Relaxed structures from a DFT study of B on Ga's site next to O on N's site in GaN (P63mc)

They can include metastable forms and reference structures, such as a clean host or a free molecule. Learned potentials proposed many of the starting structures, and made any amorphous part.

A periodic cell (BGa77N77O, charge +1), relaxed in HSE06:
156
Lattice="11.1469 -2.7582 5.178 -1.5924 -8.2745 10.356 6.3697 -5.5163 -10.356" pbc="T T T"
N 7.954 -6.443 -8.426
Ga 6.37 -7.351 -7.764
N 12.732 -7.352 -5.808
N 6.368 -7.338 -5.806
N 9.555 -7.346 -5.814
N 4.695 -4.587 -5.805
Ga 6.371 -9.18 -5.174
Ga 9.56 -9.175 -5.161
Ga 4.77 -6.427 -5.168
Ga 7.97 -6.436 -5.157
Ga 11.144 -6.426 -5.182
N 6.376 -9.191 -3.219
N 9.566 -9.165 -3.19
N 12.728 -9.166 -3.192
N 15.928 -9.196 -3.241
N 4.794 -6.443 -3.215
N 8.004 -6.446 -3.182
N 11.146 -6.389 -3.217
N 14.29 -6.449 -3.184
N 3.177 -3.684 -3.22
N 6.364 -3.682 -3.228
Ga 4.784 -10.114 -2.587
Ga 7.969 -10.106 -2.587
Ga 11.147 -10.123 -2.584
Ga 14.331 -10.102 -2.598
Ga 6.395 -7.355 -2.575
Ga 15.902 -7.361 -2.585
Ga 4.779 -4.603 -2.589
Ga 7.961 -4.593 -2.596
Ga 9.619 -7.331 -2.527
Ga 12.674 -7.332 -2.53
N 6.367 -12.875 -0.646
N 4.792 -10.111 -0.633
N 7.984 -10.096 -0.631
N 11.148 -10.142 -0.63
N 14.316 -10.086 -0.638
N 3.215 -7.356 -0.63
N 6.454 -7.345 -0.62
N 4.79 -4.602 -0.638
N 7.996 -4.6 -0.642
N 3.183 -1.845 -0.649
N 9.827 -7.284 -0.501
N 12.468 -7.285 -0.504
Ga 4.776 -11.954 0.001
Ga 7.962 -11.958 -0.002
Ga 11.144 -11.977 0.006
Ga 14.326 -11.942 0
Ga 3.193 -9.197 0.003
Ga 6.384 -9.189 0.007
Ga 9.583 -9.229 0.024
Ga 12.715 -9.227 0.022
Ga 4.819 -6.438 0.003
Ga 8.061 -6.42 0.03
Ga 14.235 -6.422 0.024
Ga 3.187 -3.684 -0.015
Ga 6.378 -3.682 -0.001
Ga 1.583 -0.934 -0.03
B 11.148 -6.92 0.172
N 11.15 -6.549 1.659
N 1.602 -6.422 1.942
N 3.188 -3.678 1.941
N 9.565 -3.695 1.919
N 9.553 -14.717 1.952
N 4.759 -11.958 1.957
N 7.951 -11.963 1.952
N 11.148 -11.971 1.959
N 14.335 -11.96 1.954
N 3.18 -9.196 1.955
N 6.369 -9.198 1.957
N 9.556 -9.224 1.962
N 12.749 -9.225 1.961
N 4.788 -6.435 1.955
N 7.976 -6.438 1.963
N 6.376 -3.682 1.951
Ga 12.742 -7.381 2.549
Ga 11.148 -4.651 2.477
Ga 6.355 -12.883 2.586
Ga 9.548 -12.88 2.59
Ga 12.745 -12.885 2.597
Ga 4.772 -10.117 2.588
Ga 7.952 -10.128 2.593
Ga 11.153 -10.139 2.601
Ga 14.352 -10.128 2.598
Ga 3.188 -7.352 2.582
Ga 6.373 -7.359 2.589
Ga 9.557 -7.38 2.551
Ga 1.599 -4.587 2.589
Ga 4.779 -4.595 2.592
Ga 7.962 -4.597 2.591
Ga 3.179 -1.84 2.581
Ga 6.369 -1.842 2.591
N 14.329 -15.634 4.543
N 6.343 -12.875 4.547
N 9.547 -12.862 4.546
N 1.556 -10.117 4.535
N 4.762 -10.117 4.54
N 7.957 -10.11 4.542
N 11.158 -10.115 4.546
N 3.18 -7.355 4.537
N 6.371 -7.354 4.539
N 9.571 -7.351 4.502
N 12.733 -7.355 4.5
N 1.6 -4.575 4.547
N 7.958 -4.591 4.541
N 11.148 -4.632 4.453
N 12.744 -12.881 4.555
N 4.777 -4.589 4.553
Ga 12.729 -14.722 5.197
Ga 4.738 -11.955 5.173
Ga 11.15 -11.952 5.174
Ga 7.943 -11.947 5.17
Ga 3.173 -9.195 5.171
Ga 6.359 -9.194 5.173
Ga 9.558 -9.191 5.163
Ga 12.756 -9.192 5.166
Ga 1.602 -6.413 5.176
Ga 4.777 -6.435 5.174
Ga 7.968 -6.436 5.162
Ga 11.153 -6.441 5.169
Ga 6.367 -3.668 5.194
Ga 9.567 -3.692 5.154
N 7.951 -11.933 7.129
N 11.151 -11.933 7.132
N 3.176 -9.198 7.123
N 6.36 -9.187 7.124
N 9.553 -9.177 7.117
N 1.592 -6.433 7.132
N 4.773 -6.435 7.127
N 7.96 -6.426 7.119
N 11.151 -6.429 7.12
Ga 9.551 -12.826 7.721
Ga 12.735 -12.87 7.76
Ga 1.59 -10.116 7.76
Ga 4.773 -10.114 7.762
Ga 7.958 -10.089 7.753
Ga 11.152 -10.086 7.752
Ga -0.006 -7.357 7.758
Ga 3.183 -7.358 7.764
Ga 6.369 -7.35 7.759
Ga 9.554 -7.34 7.76
O 9.553 -12.653 9.64
N 4.781 -10.118 9.716
N 7.961 -10.081 9.707
N 11.152 -10.074 9.707
N 3.181 -7.364 9.718
N 6.372 -7.35 9.715
N 9.554 -7.33 9.714
Ga 7.937 -11.898 10.34
Ga 11.171 -11.895 10.335
Ga 9.554 -9.167 10.349
Ga 3.182 -9.203 10.354
Ga 6.364 -9.183 10.354
N 11.137 -11.967 12.27
N 6.373 -9.206 12.309
N 9.554 -9.195 12.302
Ga 7.969 -10.119 12.944

A periodic cell (BGa77N77O, charge +1), relaxed in DD-r2SCAN (18.4% exact exchange):
156
Lattice="11.0986 -2.7462 5.1569 -1.5855 -8.2385 10.3138 6.342 -5.4924 -10.3138" pbc="T T T"
N 7.919 -6.414 -8.391
Ga 6.342 -7.318 -7.732
N 6.34 -7.305 -5.782
N 9.512 -7.313 -5.79
N 12.677 -7.319 -5.784
N 4.675 -4.567 -5.781
Ga 6.343 -9.139 -5.152
Ga 11.095 -6.397 -5.16
Ga 9.518 -9.135 -5.139
Ga 4.749 -6.399 -5.146
Ga 7.935 -6.408 -5.135
N 15.858 -9.156 -3.227
N 6.347 -9.15 -3.206
N 9.524 -9.124 -3.177
N 12.672 -9.126 -3.179
N 4.772 -6.414 -3.202
N 7.968 -6.417 -3.169
N 11.097 -6.361 -3.203
N 14.228 -6.42 -3.172
N 3.162 -3.667 -3.207
N 6.336 -3.665 -3.215
Ga 4.763 -10.07 -2.576
Ga 7.933 -10.062 -2.576
Ga 11.098 -10.078 -2.572
Ga 14.268 -10.058 -2.587
Ga 6.366 -7.323 -2.564
Ga 15.833 -7.328 -2.574
Ga 4.757 -4.582 -2.578
Ga 7.926 -4.572 -2.584
Ga 9.575 -7.298 -2.516
Ga 12.62 -7.299 -2.52
N 6.339 -12.819 -0.643
N 4.77 -10.066 -0.63
N 7.948 -10.052 -0.628
N 11.099 -10.096 -0.627
N 14.254 -10.041 -0.635
N 3.201 -7.323 -0.627
N 6.425 -7.312 -0.617
N 4.768 -4.581 -0.635
N 7.961 -4.579 -0.639
N 3.169 -1.836 -0.646
N 9.78 -7.252 -0.501
N 12.417 -7.252 -0.503
Ga 4.754 -11.902 0.002
Ga 7.926 -11.905 -0.001
Ga 11.095 -11.924 0.007
Ga 14.264 -11.889 0.001
Ga 3.178 -9.156 0.004
Ga 9.54 -9.187 0.024
Ga 12.66 -9.185 0.022
Ga 6.355 -9.149 0.008
Ga 4.797 -6.409 0.004
Ga 8.024 -6.392 0.03
Ga 14.174 -6.393 0.024
Ga 3.172 -3.667 -0.014
Ga 6.35 -3.665 0
Ga 1.575 -0.929 -0.028
B 11.099 -6.884 0.17
N 11.101 -6.516 1.657
N 9.511 -14.652 1.944
N 4.738 -11.906 1.949
N 7.916 -11.91 1.945
N 14.272 -11.907 1.947
N 3.166 -9.155 1.948
N 6.34 -9.157 1.949
N 1.594 -6.393 1.934
N 4.766 -6.407 1.947
N 3.173 -3.661 1.934
N 6.347 -3.665 1.944
N 9.523 -3.678 1.912
N 11.099 -11.918 1.952
N 9.514 -9.182 1.954
N 12.693 -9.183 1.953
N 7.941 -6.409 1.955
Ga 9.515 -7.346 2.543
Ga 12.687 -7.347 2.541
Ga 11.099 -4.631 2.469
Ga 6.327 -12.826 2.576
Ga 9.505 -12.823 2.58
Ga 12.689 -12.829 2.587
Ga 4.751 -10.072 2.578
Ga 7.917 -10.083 2.583
Ga 11.104 -10.094 2.591
Ga 14.289 -10.082 2.589
Ga 3.174 -7.319 2.573
Ga 6.345 -7.326 2.58
Ga 1.591 -4.566 2.58
Ga 4.757 -4.574 2.583
Ga 7.927 -4.576 2.581
Ga 3.165 -1.831 2.572
Ga 6.34 -1.833 2.581
N 11.099 -4.61 4.436
N 14.266 -15.566 4.525
N 6.316 -12.818 4.529
N 9.505 -12.806 4.528
N 12.688 -12.824 4.537
N 1.549 -10.072 4.517
N 4.74 -10.072 4.522
N 7.922 -10.065 4.524
N 11.109 -10.07 4.528
N 3.166 -7.322 4.52
N 6.343 -7.322 4.521
N 9.528 -7.318 4.485
N 12.677 -7.322 4.483
N 1.592 -4.555 4.529
N 4.755 -4.568 4.535
N 7.923 -4.57 4.523
Ga 9.516 -9.15 5.143
Ga 12.7 -9.151 5.147
Ga 7.932 -6.407 5.142
Ga 11.104 -6.412 5.149
Ga 9.526 -3.675 5.134
Ga 12.673 -14.658 5.177
Ga 4.717 -11.902 5.153
Ga 7.908 -11.894 5.15
Ga 11.101 -11.899 5.155
Ga 3.159 -9.155 5.151
Ga 6.331 -9.153 5.153
Ga 1.594 -6.386 5.156
Ga 4.755 -6.406 5.153
Ga 6.339 -3.651 5.174
N 7.917 -11.881 7.102
N 11.101 -11.881 7.105
N 3.162 -9.157 7.095
N 6.332 -9.147 7.096
N 9.511 -9.136 7.089
N 1.584 -6.404 7.103
N 4.751 -6.407 7.099
N 7.925 -6.397 7.091
N 11.102 -6.401 7.092
Ga 9.509 -12.772 7.692
Ga 12.679 -12.813 7.729
Ga 1.583 -10.071 7.729
Ga 4.752 -10.069 7.731
Ga 7.923 -10.045 7.723
Ga 11.102 -10.042 7.721
Ga -0.006 -7.325 7.727
Ga 3.168 -7.325 7.733
Ga 6.34 -7.317 7.729
Ga 9.512 -7.307 7.729
O 9.511 -12.601 9.603
N 4.759 -10.073 9.677
N 7.926 -10.038 9.669
N 11.102 -10.031 9.668
N 3.167 -7.331 9.679
N 6.344 -7.317 9.676
N 9.512 -7.298 9.675
Ga 7.903 -11.848 10.299
Ga 11.121 -11.845 10.294
Ga 3.167 -9.162 10.313
Ga 6.336 -9.143 10.313
Ga 9.512 -9.127 10.308
N 11.088 -11.914 12.221
N 6.345 -9.165 12.259
N 9.512 -9.154 12.253
Ga 7.933 -10.074 12.892

A periodic cell (BGa77N77O, charge +1), relaxed in r2SCAN:
156
Lattice="11.1433 -2.7573 5.1844 -1.5919 -8.2718 10.3687 6.3676 -5.5145 -10.3687" pbc="T T T"
N 7.951 -6.44 -8.437
Ga 6.367 -7.348 -7.772
N 6.365 -7.335 -5.814
N 9.551 -7.343 -5.822
N 12.728 -7.349 -5.816
N 4.694 -4.585 -5.813
Ga 6.368 -9.176 -5.179
Ga 9.556 -9.172 -5.165
Ga 4.768 -6.424 -5.173
Ga 7.967 -6.434 -5.161
Ga 11.139 -6.423 -5.186
N 6.373 -9.187 -3.224
N 9.562 -9.161 -3.195
N 12.723 -9.163 -3.197
N 15.922 -9.193 -3.246
N 4.792 -6.44 -3.22
N 8 -6.443 -3.187
N 11.141 -6.387 -3.222
N 14.285 -6.446 -3.189
N 3.176 -3.682 -3.225
N 6.362 -3.68 -3.233
Ga 4.782 -10.11 -2.589
Ga 7.965 -10.102 -2.589
Ga 11.143 -10.118 -2.585
Ga 14.326 -10.098 -2.6
Ga 6.392 -7.352 -2.576
Ga 15.897 -7.357 -2.587
Ga 4.777 -4.6 -2.59
Ga 7.958 -4.591 -2.597
Ga 9.614 -7.328 -2.528
Ga 12.67 -7.329 -2.531
N 3.182 -1.843 -0.65
N 6.365 -12.87 -0.648
N 4.789 -10.106 -0.634
N 7.98 -10.092 -0.633
N 11.144 -10.137 -0.632
N 14.312 -10.082 -0.64
N 3.214 -7.352 -0.631
N 6.451 -7.341 -0.621
N 4.788 -4.599 -0.639
N 7.992 -4.598 -0.643
N 9.822 -7.279 -0.504
N 12.465 -7.279 -0.506
Ga 7.959 -11.953 0
Ga 11.14 -11.972 0.008
Ga 4.774 -11.95 0.003
Ga 14.321 -11.937 0.002
Ga 3.191 -9.193 0.005
Ga 6.381 -9.185 0.009
Ga 9.578 -9.223 0.025
Ga 12.711 -9.222 0.023
Ga 4.817 -6.435 0.005
Ga 8.057 -6.418 0.031
Ga 14.23 -6.42 0.026
Ga 3.185 -3.682 -0.013
Ga 6.375 -3.68 0.001
Ga 1.582 -0.933 -0.028
B 11.144 -6.909 0.17
N 11.145 -6.543 1.662
N 1.6 -6.419 1.944
N 3.186 -3.676 1.943
N 9.561 -3.692 1.922
N 9.549 -14.711 1.954
N 4.757 -11.954 1.959
N 7.948 -11.958 1.954
N 11.144 -11.966 1.961
N 14.329 -11.955 1.956
N 3.179 -9.192 1.957
N 6.366 -9.195 1.959
N 9.552 -9.219 1.964
N 12.744 -9.22 1.962
N 4.785 -6.433 1.957
N 7.972 -6.435 1.965
N 6.373 -3.679 1.953
Ga 11.144 -4.65 2.481
Ga 6.352 -12.878 2.591
Ga 9.544 -12.874 2.595
Ga 12.74 -12.88 2.602
Ga 4.77 -10.113 2.593
Ga 7.949 -10.123 2.598
Ga 11.149 -10.134 2.606
Ga 14.347 -10.123 2.603
Ga 6.37 -7.356 2.595
Ga 9.554 -7.375 2.557
Ga 12.737 -7.376 2.555
Ga 3.186 -7.348 2.587
Ga 1.597 -4.585 2.594
Ga 4.776 -4.592 2.598
Ga 7.959 -4.594 2.596
Ga 3.177 -1.838 2.586
Ga 6.366 -1.84 2.596
N 14.324 -15.628 4.548
N 1.555 -10.113 4.54
N 4.76 -10.112 4.545
N 7.954 -10.106 4.547
N 3.179 -7.352 4.543
N 6.368 -7.351 4.545
N 12.729 -7.352 4.506
N 9.567 -7.348 4.508
N 7.955 -4.588 4.546
N 11.144 -4.629 4.458
N 6.341 -12.87 4.552
N 9.543 -12.857 4.551
N 12.739 -12.876 4.56
N 11.154 -10.111 4.551
N 1.599 -4.574 4.552
N 4.774 -4.587 4.558
Ga 12.724 -14.717 5.206
Ga 4.735 -11.95 5.182
Ga 7.94 -11.942 5.178
Ga 11.146 -11.947 5.183
Ga 3.172 -9.192 5.18
Ga 6.356 -9.19 5.182
Ga 9.554 -9.187 5.171
Ga 12.751 -9.188 5.175
Ga 1.6 -6.411 5.184
Ga 4.774 -6.432 5.182
Ga 7.964 -6.433 5.171
Ga 11.148 -6.438 5.177
Ga 6.364 -3.666 5.202
Ga 9.564 -3.69 5.162
N 7.948 -11.929 7.138
N 11.146 -11.929 7.141
N 3.175 -9.194 7.132
N 6.357 -9.184 7.133
N 9.55 -9.173 7.125
N 1.59 -6.43 7.14
N 4.771 -6.433 7.136
N 7.957 -6.423 7.128
N 11.146 -6.426 7.128
Ga 9.547 -12.823 7.733
Ga 12.73 -12.865 7.771
Ga 1.59 -10.112 7.771
Ga 4.771 -10.109 7.774
Ga 7.955 -10.085 7.765
Ga 11.147 -10.082 7.763
Ga -0.007 -7.354 7.77
Ga 3.181 -7.355 7.776
Ga 6.366 -7.347 7.771
Ga 9.551 -7.337 7.771
O 9.55 -12.661 9.656
N 4.779 -10.114 9.728
N 7.959 -10.078 9.719
N 11.147 -10.072 9.719
N 3.18 -7.361 9.73
N 6.369 -7.347 9.726
N 9.55 -7.327 9.726
Ga 7.934 -11.896 10.355
Ga 11.167 -11.893 10.351
Ga 3.18 -9.199 10.369
Ga 6.362 -9.18 10.369
Ga 9.55 -9.164 10.364
N 11.133 -11.962 12.285
N 6.371 -9.202 12.323
N 9.55 -9.191 12.317
Ga 7.966 -10.114 12.962
